Relaxed surfaces of ZrS2 (P-3m1)

Miller indices refer to the conventional cell with roughly a = 3.7 Å, c = 6.0 Å. A slab's termination, or an adsorbate's site, needn't be the most stable one. Unless it was free, the lattice is the bulk crystal's, which may come from another functional.

A (0001) slab (6 S and 3 Zr atoms), relaxed in r2SCAN:
9
Lattice="3.6911 0 0 -1.8455 3.1966 0 0 0 30.0746" pbc="T T F"
S 1.846 1.066 7.51
Zr 0 0 8.944
S 0 2.131 10.379
S 1.846 1.066 13.602
Zr 0 0 15.037
S 0 2.131 16.472
S 1.846 1.066 19.696
Zr 0 0 21.131
S 0 2.131 22.564
